Relaxed structures: Im-3m Li(110) on I41/amd Mo2N(101)

9 cells of Li(110) on 4 of Mo2N(101), with [1-10] along [11-1]; the film is strained by +1.3% and −1.7% in the plane and +0.6% along its normal. The learned potential PET-MAD placed the film on the substrate, for up to three pairs of terminations. DFT then relaxed up to 6 Å on each side of the interface, with the rest of the substrate held and the rest of the film rigid, and the same atoms of each slab alone.

The interface (Li45Mo64N32), relaxed in r2SCAN+rVV10:
141
Lattice="-2.1276 4.4924 0 -14.8933 -4.4924 0 0 0 38.4" pbc="T T F"
N -14.893 -4.41 6.606
N -12.766 0.082 6.606
N -8.511 0.082 6.606
N -4.255 0.082 6.606
Mo -14.893 0.324 6.811
Mo -10.637 0.324 6.811
Mo -6.382 0.324 6.811
Mo -2.127 0.324 6.811
Mo -12.762 -1.629 7.623
Mo -8.507 -1.629 7.623
Mo -6.379 2.863 7.623
Mo -2.124 2.863 7.623
Mo -14.888 -3.173 8.377
Mo -10.633 -3.173 8.377
Mo -8.505 1.319 8.377
Mo -4.25 1.319 8.377
Mo -14.89 -0.432 9.244
Mo -10.635 -0.432 9.244
Mo -6.379 -0.432 9.244
Mo -2.124 -0.432 9.244
N -12.769 -0.565 9.394
N -8.513 -0.565 9.394
N -4.258 -0.565 9.394
N -2.131 3.928 9.394
N -14.896 -2.251 10.323
N -10.641 -2.251 10.323
N -8.513 2.241 10.323
N -4.258 2.241 10.323
Mo -12.764 -2.368 10.473
Mo -8.509 -2.368 10.473
Mo -6.381 2.125 10.473
Mo -2.126 2.125 10.473
Mo -14.89 -4.097 11.311
Mo -12.762 0.396 11.311
Mo -8.507 0.396 11.311
Mo -4.252 0.396 11.311
Mo -14.893 -1.183 12.143
Mo -10.638 -1.183 12.143
Mo -6.383 -1.183 12.143
Mo -4.255 3.31 12.143
N -14.893 -3.023 13.132
N -10.638 -3.023 13.132
Mo -12.766 -2.925 13.08
N -8.511 1.47 13.132
N -4.255 1.47 13.132
Mo -10.638 1.567 13.08
Mo -6.383 1.567 13.08
Mo -2.128 1.567 13.08
Mo -12.766 -0.371 14.122
Mo -8.511 -0.371 14.122
Mo -4.255 -0.371 14.122
N -14.893 -0.273 14.069
N -10.638 -0.273 14.069
N -6.383 -0.273 14.069
N -2.128 -0.273 14.069
Mo -2.128 4.122 14.122
Mo -14.893 -2.113 15.059
Mo -10.638 -2.113 15.059
Mo -8.511 2.379 15.059
Mo -4.255 2.379 15.059
Mo -12.771 -3.658 15.872
Mo -10.649 0.837 15.871
Mo -6.391 0.829 15.874
Mo -2.133 0.833 15.872
Mo -12.771 -0.952 16.791
Mo -8.52 -0.955 16.795
Mo -4.26 -0.936 16.79
Mo -2.13 3.55 16.791
N -14.898 -0.988 16.882
N -10.646 -0.988 16.881
N -6.388 -1.001 16.874
N -4.259 3.498 16.872
N -12.773 -2.778 17.835
N -10.645 1.701 17.834
N -6.393 1.731 17.823
N -2.132 1.72 17.825
Mo -14.895 -2.82 17.925
Mo -10.644 -2.82 17.923
Mo -8.523 1.664 17.93
Mo -4.26 1.67 17.918
Mo -6.39 -0.081 18.833
Mo -2.12 -0.089 18.841
Mo -14.889 -0.087 18.86
Mo -10.644 -0.1 18.873
Mo -12.775 -1.611 19.588
Mo -8.53 -1.603 19.581
Mo -6.394 2.869 19.589
Mo -2.124 2.867 19.59
Mo -4.259 0.918 20.434
Mo -14.899 -3.603 20.465
Mo -12.783 0.913 20.472
Mo -8.52 0.898 20.462
N -12.778 -3.41 20.644
N -10.646 1.084 20.63
N -6.391 1.061 20.619
N -2.132 1.052 20.625
Li -6.409 -0.713 21.513
Li -4.202 3.761 21.542
Li -14.91 -0.672 21.552
Li -10.655 -0.638 21.624
Li -12.827 -2.38 22.277
Li -8.541 -2.392 22.261
Li -6.413 1.974 22.278
Li -2.048 1.986 22.283
Li -4.194 0.145 23.045
Li -13.104 0.49 23.731
Li -8.29 0.303 23.808
Li -2.062 4.264 23.849
Li -14.495 -1.984 24.646
Li -10.984 -1.241 24.61
Li -4.884 2.428 24.641
Li -5.767 -1.217 24.714
Li -2.371 0.975 24.938
Li -10.552 1.819 24.925
Li -10.116 -3.048 27.097
Li -12.716 -1.551 27.097
Li -7.043 -1.551 27.097
Li -15.317 -0.053 27.097
Li -9.643 -0.053 27.097
Li -3.969 -0.053 27.097
Li -6.57 1.444 27.097
Li -0.896 1.444 27.097
Li -3.497 2.942 27.097
Li -14.247 -2.309 29.526
Li -8.573 -2.309 29.526
Li -11.174 -0.811 29.526
Li -5.5 -0.811 29.526
Li -13.774 0.686 29.526
Li -8.1 0.686 29.526
Li -2.427 0.686 29.526
Li -5.027 2.184 29.526
Li -1.954 3.681 29.526
Li -12.714 -1.554 31.901
Li -7.04 -1.554 31.901
Li -15.314 -0.057 31.901
Li -9.641 -0.057 31.901
Li -3.967 -0.057 31.901
Li -12.241 1.441 31.901
Li -6.567 1.44 31.901
Li -0.894 1.44 31.901
Li -3.494 2.938 31.901

The strained slab of Im-3m Li(110) alone (Li45), relaxed in r2SCAN+rVV10:
45
Lattice="-2.1276 4.4924 0 -14.8933 -4.4924 0 0 0 23.04" pbc="T T F"
Li -10.114 -3.018 6.719
Li -12.714 -1.521 6.719
Li -7.041 -1.521 6.719
Li -15.315 -0.023 6.719
Li -9.641 -0.023 6.719
Li -3.967 -0.023 6.719
Li -6.568 1.474 6.719
Li -0.894 1.474 6.719
Li -3.495 2.972 6.719
Li -14.249 -2.272 9.093
Li -8.575 -2.272 9.093
Li -11.175 -0.775 9.093
Li -5.502 -0.775 9.093
Li -13.776 0.723 9.093
Li -8.102 0.723 9.093
Li -2.429 0.723 9.093
Li -5.029 2.22 9.093
Li -1.956 3.718 9.093
Li -10.116 -3.016 11.517
Li -12.716 -1.519 11.517
Li -7.042 -1.519 11.517
Li -15.316 -0.021 11.517
Li -9.643 -0.021 11.517
Li -3.969 -0.021 11.517
Li -6.569 1.476 11.517
Li -0.896 1.476 11.517
Li -3.496 2.974 11.517
Li -14.246 -2.276 13.946
Li -8.573 -2.276 13.946
Li -11.173 -0.779 13.946
Li -5.5 -0.779 13.946
Li -13.774 0.718 13.946
Li -8.1 0.719 13.946
Li -2.426 0.718 13.946
Li -5.027 2.216 13.946
Li -1.954 3.713 13.946
Li -10.113 -3.02 16.321
Li -12.713 -1.522 16.321
Li -7.04 -1.522 16.321
Li -15.314 -0.025 16.321
Li -9.64 -0.025 16.321
Li -3.967 -0.025 16.321
Li -6.567 1.473 16.321
Li -0.893 1.473 16.321
Li -3.494 2.97 16.321

The interface (Li45Mo64N32), relaxed in r2SCAN+rVV10:
141
Lattice="-2.1276 4.4924 0 -14.8933 -4.4924 0 0 0 38.4" pbc="T T F"
N -12.773 -2.519 6.736
N -8.518 -2.519 6.736
N -6.391 1.973 6.736
N -2.135 1.973 6.736
Mo -14.898 -2.521 6.961
Mo -10.643 -2.521 6.961
Mo -8.515 1.972 6.961
Mo -4.26 1.972 6.961
N -14.9 -4.358 7.612
N -12.772 0.134 7.612
N -8.517 0.134 7.612
N -4.262 0.134 7.612
Mo -14.897 0.214 7.778
Mo -10.642 0.214 7.778
Mo -6.386 0.214 7.778
Mo -2.131 0.214 7.778
Mo -12.763 -1.609 8.611
Mo -8.508 -1.609 8.611
Mo -6.38 2.884 8.611
Mo -2.125 2.884 8.611
Mo -14.894 -3.211 9.487
Mo -12.767 1.282 9.487
Mo -8.512 1.282 9.487
Mo -4.256 1.282 9.487
Mo -14.894 -0.392 10.416
Mo -10.639 -0.392 10.416
Mo -6.383 -0.392 10.416
Mo -2.128 -0.392 10.416
N -12.772 -0.547 10.51
N -8.517 -0.547 10.51
N -4.261 -0.547 10.51
N -2.134 3.945 10.51
N -14.897 -2.279 11.391
N -10.642 -2.279 11.391
N -8.514 2.214 11.391
N -4.259 2.214 11.391
Mo -12.766 -2.386 11.473
Mo -8.511 -2.386 11.473
Mo -6.383 2.106 11.473
Mo -2.128 2.106 11.473
Mo -14.893 -4.128 12.41
Mo -12.766 0.364 12.41
Mo -8.511 0.364 12.41
Mo -4.255 0.364 12.41
Mo -14.893 -1.183 13.242
Mo -10.638 -1.183 13.242
Mo -6.383 -1.183 13.242
Mo -4.255 3.31 13.242
N -14.893 -3.023 14.231
N -10.638 -3.023 14.231
Mo -12.766 -2.925 14.179
N -8.511 1.47 14.231
N -4.255 1.47 14.231
Mo -10.638 1.567 14.179
Mo -6.383 1.567 14.179
Mo -2.128 1.567 14.179
Mo -12.766 -0.371 15.221
Mo -8.511 -0.371 15.221
Mo -4.255 -0.371 15.221
N -14.893 -0.273 15.168
N -10.638 -0.273 15.168
N -6.383 -0.273 15.168
N -2.128 -0.273 15.168
Mo -2.128 4.122 15.221
Mo -14.889 -2.122 16.13
Mo -10.635 -2.122 16.136
Mo -8.512 2.374 16.138
Mo -4.251 2.372 16.135
Mo -12.77 -3.665 16.954
Mo -10.638 0.827 16.955
Mo -6.386 0.831 16.958
Mo -2.131 0.825 16.956
Mo -12.768 -0.999 17.871
Mo -8.51 -0.986 17.869
Mo -4.258 -0.982 17.867
Mo -2.126 3.5 17.864
N -14.894 -0.951 17.992
N -10.639 -0.958 17.986
N -6.387 -0.94 18.009
N -4.255 3.541 17.992
Mo -14.888 -2.862 18.802
Mo -10.641 -2.863 18.825
Mo -8.513 1.639 18.827
Mo -4.252 1.634 18.82
N -12.769 -2.765 19.01
N -10.643 1.728 18.987
N -6.384 1.732 18.988
N -2.122 1.736 19
Mo -14.887 -0.171 19.92
Mo -10.653 -0.175 19.904
Mo -2.096 -0.162 19.917
Mo -6.398 -0.147 19.957
Mo -12.77 -1.508 20.623
Mo -8.52 -1.54 20.612
Mo -6.384 2.997 20.584
Mo -2.112 2.985 20.619
Li -14.897 -3.242 21.581
Li -8.574 1.039 21.587
Li -4.08 1.164 21.584
Li -12.772 1.266 21.67
Li -10.687 -0.453 22.528
Li -6.396 -1.073 22.551
Li -2.107 -0.634 22.598
Li -14.986 -0.331 22.566
Li -6.205 1.478 22.847
Li -1.885 1.917 23.632
Li -13.219 -2.003 23.837
Li -8.455 -2.243 23.947
Li -4.641 -0.671 24.53
Li -13.209 0.815 24.644
Li -16.852 0.005 24.706
Li -7.953 0.75 24.71
Li -4.407 2.222 24.88
Li -10.698 -0.707 25.04
Li -15.426 -2.703 27.059
Li -9.752 -2.703 27.059
Li -12.353 -1.206 27.059
Li -6.679 -1.206 27.059
Li -14.953 0.292 27.059
Li -9.28 0.292 27.059
Li -3.606 0.292 27.059
Li -6.206 1.789 27.059
Li -3.133 3.287 27.059
Li -13.883 -1.963 29.488
Li -8.21 -1.963 29.488
Li -16.484 -0.466 29.488
Li -10.81 -0.466 29.488
Li -5.136 -0.466 29.488
Li -13.41 1.032 29.488
Li -7.737 1.032 29.488
Li -2.063 1.032 29.488
Li -4.663 2.529 29.488
Li -15.424 -2.707 31.863
Li -9.75 -2.707 31.863
Li -12.35 -1.209 31.863
Li -6.677 -1.209 31.863
Li -14.951 0.288 31.863
Li -9.277 0.288 31.863
Li -3.603 0.288 31.863
Li -6.204 1.786 31.863
Li -3.131 3.283 31.863

The interface (Li45Mo64N32), relaxed in r2SCAN+rVV10:
141
Lattice="-2.1276 4.4924 0 -14.8933 -4.4924 0 0 0 38.4" pbc="T T F"
Mo -14.897 0.096 6.717
Mo -10.642 0.096 6.717
Mo -6.387 0.096 6.717
Mo -2.132 0.096 6.717
Mo -12.761 -0.887 7.699
Mo -8.506 -0.887 7.699
Mo -4.251 -0.887 7.699
Mo -2.123 3.605 7.699
N -12.761 -2.869 7.926
N -10.633 1.623 7.926
N -6.378 1.623 7.926
N -2.123 1.623 7.926
Mo -14.889 -2.466 8.374
Mo -10.633 -2.466 8.374
Mo -8.506 2.026 8.374
Mo -4.251 2.026 8.374
N -14.899 -4.32 9.371
Mo -14.895 0.132 9.422
Mo -10.64 0.132 9.422
Mo -6.384 0.132 9.422
Mo -2.129 0.132 9.422
N -12.772 0.173 9.371
N -8.516 0.173 9.371
N -4.261 0.173 9.371
Mo -12.765 -1.642 10.37
Mo -8.51 -1.642 10.37
Mo -6.382 2.851 10.37
Mo -2.127 2.851 10.37
Mo -14.892 -3.154 11.124
Mo -10.637 -3.154 11.124
Mo -8.509 1.339 11.124
Mo -4.254 1.339 11.124
N -12.766 -0.546 12.13
N -8.511 -0.546 12.13
N -4.255 -0.546 12.13
Mo -14.893 -0.448 12.078
Mo -10.638 -0.448 12.078
Mo -6.383 -0.448 12.078
Mo -2.128 -0.448 12.078
N -2.128 3.947 12.13
Mo -12.766 -2.386 13.12
Mo -8.511 -2.386 13.12
N -14.893 -2.288 13.067
N -10.638 -2.288 13.067
Mo -6.383 2.106 13.12
Mo -2.128 2.106 13.12
N -8.511 2.204 13.067
N -4.255 2.204 13.067
Mo -14.893 -4.128 14.057
Mo -12.766 0.364 14.057
Mo -8.511 0.364 14.057
Mo -4.255 0.364 14.057
Mo -14.893 -1.183 14.888
Mo -10.638 -1.183 14.888
Mo -6.383 -1.183 14.888
Mo -4.255 3.31 14.888
Mo -12.77 -2.862 15.825
Mo -10.643 1.627 15.825
Mo -6.387 1.627 15.825
Mo -2.13 1.628 15.822
N -14.899 -3.053 15.857
N -10.644 -3.05 15.86
N -8.517 1.438 15.855
N -4.261 1.439 15.856
N -14.897 -0.207 16.8
N -10.641 -0.211 16.798
N -6.386 -0.215 16.792
N -2.13 -0.21 16.792
Mo -12.77 -0.386 16.862
Mo -8.515 -0.391 16.855
Mo -4.259 -0.39 16.857
Mo -2.128 4.102 16.855
Mo -14.895 -2.045 17.772
Mo -10.643 -2.045 17.776
Mo -8.513 2.442 17.771
Mo -4.259 2.446 17.764
Mo -12.767 -3.608 18.636
Mo -10.649 0.878 18.637
Mo -6.39 0.877 18.627
Mo -2.127 0.884 18.626
Mo -12.771 -0.943 19.514
Mo -8.521 -0.948 19.511
Mo -4.256 -0.947 19.51
Mo -2.132 3.539 19.512
N -14.898 -0.909 19.567
N -10.645 -0.908 19.582
N -6.39 -0.916 19.561
N -4.257 3.588 19.562
Mo -14.896 -2.799 20.403
Mo -10.647 -2.788 20.417
Mo -8.524 1.692 20.399
Mo -4.255 1.691 20.375
N -12.776 -2.762 20.577
N -10.645 1.721 20.573
N -6.393 1.716 20.553
N -2.128 1.709 20.561
Li -2.083 -0.065 21.438
Li -14.909 -0.027 21.413
Li -6.406 -0.047 21.401
Li -10.644 -0.019 21.482
Li -8.513 -1.788 22.243
Li -6.421 2.625 22.238
Li -12.833 -1.775 22.259
Li -2.045 2.623 22.256
Li -4.206 0.888 23.017
Li -12.993 1.164 23.553
Li -14.854 -3.967 23.722
Li -8.318 0.968 23.707
Li -10.968 -0.605 24.532
Li -14.547 -1.209 24.553
Li -5.773 -0.57 24.622
Li -4.851 3.184 24.551
Li -8.402 -2.01 24.918
Li -2.377 1.697 24.922
Li -13.175 -3.847 27.031
Li -15.775 -2.35 27.031
Li -10.101 -2.35 27.031
Li -12.702 -0.852 27.031
Li -7.028 -0.852 27.031
Li -9.629 0.645 27.031
Li -3.955 0.645 27.031
Li -6.555 2.143 27.031
Li -3.482 3.64 27.031
Li -11.632 -3.108 29.46
Li -14.232 -1.61 29.46
Li -8.559 -1.61 29.46
Li -16.833 -0.113 29.46
Li -11.159 -0.113 29.46
Li -5.486 -0.113 29.46
Li -8.086 1.385 29.46
Li -2.412 1.385 29.46
Li -5.013 2.882 29.46
Li -13.172 -3.851 31.835
Li -15.773 -2.353 31.835
Li -10.099 -2.353 31.835
Li -12.7 -0.856 31.835
Li -7.026 -0.856 31.835
Li -9.626 0.641 31.835
Li -3.953 0.641 31.835
Li -6.553 2.139 31.835
Li -3.48 3.636 31.835
